Relaxed structures: Fm-3m BaF2(110) on P-3m1 TiS2(0001)

3 cells of BaF2(110) on 8 of TiS2(0001), with [001] along [1-100]; the film is strained by +4.5% and −4.0% in the plane and +0.1% along its normal. The learned potential PET-MAD placed the film on the substrate, for up to three pairs of terminations. DFT then relaxed up to 6 Å on each side of the interface, with the rest of the substrate held and the rest of the film rigid, and the same atoms of each slab alone.

The interface (27 Ba, 54 F, 64 S and 32 Ti atoms), relaxed in r2SCAN+rVV10:
177
Lattice="0 5.9101 0 -13.6487 0 0 0 0 53.76" pbc="T T F"
S -11.944 0.979 6.689
S -8.532 0.979 6.689
S -5.12 0.979 6.689
S -1.708 0.979 6.689
S -10.238 3.934 6.689
S -6.826 3.934 6.689
S -3.414 3.934 6.689
S -0.002 3.934 6.689
Ti -11.947 2.942 8.101
Ti -8.535 2.942 8.101
Ti -5.123 2.942 8.101
Ti -1.711 2.942 8.101
Ti -10.242 5.897 8.101
Ti -6.829 5.897 8.101
Ti -3.417 5.897 8.101
Ti -0.005 5.897 8.101
S -10.238 1.965 9.505
S -6.826 1.965 9.505
S -3.414 1.965 9.505
S -0.002 1.965 9.505
S -11.944 4.92 9.505
S -8.532 4.92 9.505
S -5.12 4.92 9.505
S -1.708 4.92 9.505
S -11.943 0.985 12.415
S -8.53 0.985 12.415
S -5.118 0.985 12.415
S -1.706 0.985 12.415
S -10.236 3.94 12.415
S -6.824 3.94 12.415
S -3.412 3.94 12.415
S 0 3.94 12.415
Ti -10.236 0 13.822
Ti -6.824 0 13.822
Ti -3.412 0 13.822
Ti 0 0 13.822
Ti -11.943 2.955 13.822
Ti -8.53 2.955 13.822
Ti -5.118 2.955 13.822
Ti -1.706 2.955 13.822
S -10.236 1.97 15.228
S -6.824 1.97 15.228
S -3.412 1.97 15.228
S 0 1.97 15.228
S -11.943 4.925 15.228
S -8.53 4.925 15.228
S -5.118 4.925 15.228
S -1.706 4.925 15.228
S -11.943 0.985 18.139
S -8.53 0.985 18.139
S -5.118 0.985 18.139
S -1.706 0.985 18.139
S -10.236 3.94 18.139
S -6.824 3.94 18.139
S -3.412 3.94 18.139
S 0 3.94 18.139
Ti -10.236 0 19.546
Ti -6.824 0 19.546
Ti -3.412 0 19.546
Ti 0 0 19.546
Ti -11.943 2.955 19.546
Ti -8.53 2.955 19.546
Ti -5.118 2.955 19.546
Ti -1.706 2.955 19.546
S -10.236 1.97 20.952
S -6.824 1.97 20.952
S -3.412 1.97 20.952
S 0 1.97 20.952
S -11.943 4.925 20.952
S -8.53 4.925 20.952
S -5.118 4.925 20.952
S -1.706 4.925 20.952
S -11.938 0.995 23.88
S -8.529 1.006 23.884
S -5.122 1.005 23.884
S -1.711 0.994 23.88
S -13.646 3.954 23.883
S -10.237 3.953 23.887
S -6.822 3.952 23.888
S -3.408 3.953 23.887
Ti -13.642 0.023 25.283
Ti -10.221 0.015 25.291
Ti -6.819 0.01 25.285
Ti -3.416 0.016 25.29
Ti -11.954 2.957 25.286
Ti -8.541 2.978 25.294
Ti -5.116 2.978 25.294
Ti -1.704 2.957 25.285
S -13.647 1.978 26.694
S -10.232 1.986 26.699
S -6.822 1.997 26.696
S -3.412 1.986 26.698
S -11.948 4.929 26.688
S -8.533 4.942 26.698
S -5.117 4.942 26.697
S -1.702 4.928 26.687
F -13.628 1.835 29.746
F -9.059 1.81 29.727
F -4.551 1.811 29.728
F -13.629 4.988 29.726
F -9.1 4.963 29.74
F -4.508 4.964 29.74
Ba -6.804 0.421 29.789
Ba -11.354 0.453 29.791
Ba -2.255 0.454 29.791
F -6.804 1.921 31.847
Ba -13.629 3.413 31.802
Ba -9.079 3.388 31.801
Ba -4.53 3.389 31.801
F -11.352 4.866 31.85
F -2.256 4.867 31.85
F -11.354 1.944 31.855
F -2.254 1.944 31.855
F -6.804 4.844 31.855
F -13.629 1.901 34.022
F -9.078 1.892 34.026
F -4.531 1.893 34.026
F -13.629 4.904 34.028
F -9.08 4.896 34.022
F -4.529 4.896 34.023
Ba -11.354 0.444 34.051
Ba -6.804 0.438 34.05
Ba -2.255 0.444 34.051
F -11.354 1.943 36.212
F -6.804 1.943 36.212
F -2.255 1.943 36.212
Ba -13.628 3.397 36.212
Ba -9.079 3.397 36.212
Ba -4.529 3.397 36.212
F -11.354 4.851 36.212
F -6.804 4.851 36.212
F -2.255 4.851 36.212
Ba -11.354 0.442 38.391
Ba -6.804 0.442 38.391
Ba -2.255 0.442 38.391
F -13.629 1.896 38.391
F -9.079 1.896 38.391
F -4.53 1.896 38.391
F -13.629 4.898 38.391
F -9.079 4.898 38.391
F -4.529 4.898 38.391
F -11.354 1.943 40.57
F -6.804 1.943 40.57
F -2.255 1.943 40.57
Ba -13.628 3.397 40.57
Ba -9.079 3.397 40.57
Ba -4.529 3.397 40.57
F -11.354 4.851 40.57
F -6.804 4.851 40.57
F -2.255 4.851 40.57
Ba -11.356 0.443 42.739
Ba -6.806 0.443 42.739
Ba -2.257 0.443 42.739
F -13.63 1.899 42.767
F -9.08 1.899 42.767
F -4.531 1.899 42.767
F -13.628 4.895 42.767
F -9.078 4.895 42.767
F -4.529 4.895 42.767
F -11.355 1.932 44.944
F -6.805 1.932 44.944
F -2.256 1.932 44.944
F -11.357 4.864 44.946
F -6.807 4.864 44.946
F -2.257 4.864 44.946
Ba -13.632 3.398 45.003
Ba -9.082 3.398 45.003
Ba -4.533 3.398 45.003
Ba -11.357 0.442 46.998
Ba -6.807 0.442 46.998
Ba -2.257 0.442 46.998
F -13.63 1.799 47.052
F -9.08 1.799 47.052
F -4.53 1.799 47.052
F -13.629 4.987 47.064
F -9.079 4.987 47.064
F -4.529 4.987 47.064

The strained slab of Fm-3m BaF2(110) alone (27 Ba and 54 F atoms), relaxed in r2SCAN+rVV10:
81
Lattice="0 5.9101 0 -13.6487 0 0 0 0 30.72" pbc="T T F"
F -13.627 1.81 6.707
F -9.079 1.809 6.708
F -4.528 1.809 6.708
F -13.628 4.973 6.703
F -9.078 4.973 6.704
F -4.529 4.973 6.702
Ba -11.354 0.438 6.753
Ba -6.805 0.437 6.753
Ba -2.254 0.438 6.753
F -11.353 1.927 8.814
F -6.803 1.927 8.814
F -2.253 1.928 8.814
Ba -13.628 3.394 8.762
Ba -9.078 3.393 8.763
Ba -4.529 3.393 8.761
F -11.353 4.86 8.814
F -6.803 4.86 8.814
F -2.254 4.86 8.814
Ba -11.353 0.439 11.017
Ba -6.803 0.439 11.018
Ba -2.254 0.439 11.017
F -13.627 1.894 10.996
F -9.077 1.894 10.996
F -4.528 1.894 10.996
F -13.627 4.894 10.996
F -9.077 4.894 10.996
F -4.527 4.894 10.996
F -11.351 1.94 13.184
F -6.802 1.94 13.184
F -2.252 1.94 13.184
Ba -13.626 3.394 13.184
Ba -9.076 3.394 13.184
Ba -4.527 3.394 13.184
F -11.351 4.848 13.184
F -6.802 4.848 13.184
F -2.252 4.848 13.184
Ba -11.351 0.439 15.363
Ba -6.801 0.439 15.363
Ba -2.252 0.439 15.363
F -13.626 1.893 15.363
F -9.076 1.893 15.363
F -4.527 1.893 15.363
F -13.626 4.895 15.363
F -9.076 4.895 15.363
F -4.527 4.895 15.363
F -11.351 1.94 17.542
F -6.802 1.94 17.542
F -2.252 1.94 17.542
Ba -13.626 3.394 17.542
Ba -9.076 3.394 17.542
Ba -4.527 3.394 17.542
F -11.351 4.848 17.542
F -6.802 4.848 17.542
F -2.252 4.848 17.542
Ba -11.353 0.439 19.711
Ba -6.804 0.439 19.711
Ba -2.254 0.439 19.711
F -13.627 1.895 19.739
F -9.078 1.895 19.739
F -4.528 1.895 19.739
F -13.625 4.892 19.739
F -9.076 4.892 19.739
F -4.526 4.892 19.739
F -11.352 1.928 21.916
F -6.802 1.928 21.916
F -2.253 1.928 21.916
F -11.354 4.86 21.917
F -6.804 4.86 21.917
F -2.255 4.86 21.917
Ba -13.63 3.395 21.974
Ba -9.08 3.395 21.974
Ba -4.53 3.395 21.974
Ba -11.354 0.438 23.97
Ba -6.804 0.438 23.97
Ba -2.255 0.438 23.97
F -13.627 1.796 24.024
F -9.077 1.796 24.024
F -4.528 1.796 24.024
F -13.626 4.984 24.036
F -9.076 4.984 24.036
F -4.527 4.984 24.036
